Relaxed surfaces of Y2PdAu3 (P4mm)

Miller indices refer to the conventional cell with roughly a = 3.6 Å, c = 8.8 Å. A slab's termination, or an adsorbate's site, needn't be the most stable one. Unless it was free, the lattice is the bulk crystal's, which may come from another functional.

A (110) slab with O added as an adsorbate (9 Au, 1 O, 3 Pd and 6 Y atoms), relaxed in RPBE with the first 12 atoms held:
19
Lattice="5.3131 0 0 0 9.1236 0 0 0 20.6131" pbc="T T F"
Y 2.657 0.023 6.401
Y 0 4.522 6.442
Au 2.657 6.017 6.382
Au 0 7.631 6.441
Au 0 1.513 6.463
Pd 2.657 3.057 6.629
Y 0 0.047 9.057
Au 2.657 1.488 9.057
Pd 0 3.156 9.057
Y 2.657 4.555 9.057
Au 0 6.041 9.057
Au 2.657 7.67 9.057
Pd 3.438 3.151 11.362
Au 2.978 5.988 11.703
Au 0.251 7.32 11.651
Au 5.063 1.026 11.824
Y 2.451 0.252 11.907
Y 0.711 3.955 11.967
O 1.776 2.195 12.666

A (110) slab with O added as an adsorbate (9 Au, 1 O, 3 Pd and 6 Y atoms), relaxed in RPBE with the first 12 atoms held:
19
Lattice="5.3131 0 0 0 9.1236 0 0 0 20.6131" pbc="T T F"
Y 2.657 0.023 6.401
Y 0 4.522 6.442
Au 2.657 6.017 6.382
Au 0 7.631 6.441
Au 0 1.513 6.463
Pd 2.657 3.057 6.629
Y 0 0.047 9.057
Au 2.657 1.488 9.057
Pd 0 3.156 9.057
Y 2.657 4.555 9.057
Au 0 6.041 9.057
Au 2.657 7.67 9.057
Au 0.127 1.556 11.545
Pd 2.69 2.993 11.484
Y 2.728 0.115 11.734
Au 2.74 6.336 11.738
Au 0.095 7.73 11.702
Y 0.059 4.608 11.852
O 3.613 4.347 12.841

A (110) slab (9 Au, 3 Pd and 6 Y atoms), relaxed in RPBE with the first 12 atoms held:
18
Lattice="5.3131 0 0 0 9.1236 0 0 0 20.6131" pbc="T T F"
Y 2.657 0.023 6.401
Y 0 4.522 6.442
Au 2.657 6.017 6.382
Au 0 7.631 6.441
Au 0 1.513 6.463
Pd 2.657 3.057 6.629
Y 0 0.047 9.057
Au 2.657 1.488 9.057
Pd 0 3.156 9.057
Y 2.657 4.555 9.057
Au 0 6.041 9.057
Au 2.657 7.67 9.057
Pd 2.656 3.064 11.489
Y 2.661 0.009 11.717
Au 0.006 1.505 11.653
Y 0.003 4.524 11.67
Au 0.004 7.624 11.691
Au 2.661 6.01 11.757

A (110) slab with CO added as an adsorbate (9 Au, 1 C, 1 O, 3 Pd and 6 Y atoms), relaxed in RPBE with the first 12 atoms held:
20
Lattice="5.3131 0 0 0 9.1236 0 0 0 20.6131" pbc="T T F"
Y 2.657 0.023 6.401
Y 0 4.522 6.442
Au 2.657 6.017 6.382
Au 0 7.631 6.441
Au 0 1.513 6.463
Pd 2.657 3.057 6.629
Y 0 0.047 9.057
Au 2.657 1.488 9.057
Pd 0 3.156 9.057
Y 2.657 4.555 9.057
Au 0 6.041 9.057
Au 2.657 7.67 9.057
Au 0 1.474 11.57
Y 0 4.527 11.666
Au 2.656 5.988 11.694
Au 0 7.609 11.673
Y 2.656 9.106 11.729
Pd 2.656 2.965 11.771
C 2.657 2.555 13.656
O 2.656 2.561 14.823

A (110) slab with CO added as an adsorbate (9 Au, 1 C, 1 O, 3 Pd and 6 Y atoms), relaxed in RPBE with the first 12 atoms held:
20
Lattice="5.3131 0 0 0 9.1236 0 0 0 20.6131" pbc="T T F"
Y 2.657 0.023 6.401
Y 0 4.522 6.442
Au 2.657 6.017 6.382
Au 0 7.631 6.441
Au 0 1.513 6.463
Pd 2.657 3.057 6.629
Y 0 0.047 9.057
Au 2.657 1.488 9.057
Pd 0 3.156 9.057
Y 2.657 4.555 9.057
Au 0 6.041 9.057
Au 2.657 7.67 9.057
Pd 2.85 3.09 11.446
Au 5.216 1.484 11.525
Au 2.795 6.062 11.713
Au 0.004 7.626 11.678
Y 0.192 4.495 11.791
Y 2.62 0.05 11.897
C 1.461 2.524 12.915
O 1.987 1.678 13.659

A (110) slab with CO added as an adsorbate (9 Au, 1 C, 1 O, 3 Pd and 6 Y atoms), relaxed in RPBE with the first 12 atoms held:
20
Lattice="5.3131 0 0 0 9.1236 0 0 0 20.6131" pbc="T T F"
Y 2.657 0.023 6.401
Y 0 4.522 6.442
Au 2.657 6.017 6.382
Au 0 7.631 6.441
Au 0 1.513 6.463
Pd 2.657 3.057 6.629
Y 0 0.047 9.057
Au 2.657 1.488 9.057
Pd 0 3.156 9.057
Y 2.657 4.555 9.057
Au 0 6.041 9.057
Au 2.657 7.67 9.057
Au 5.289 1.447 11.53
Pd 2.923 3.037 11.477
Au 2.797 6.06 11.689
Au 0.031 7.609 11.688
Y 2.643 0.085 11.821
Y 0.168 4.544 11.848
C 1.745 2.437 13.003
O 1.071 3.158 13.736
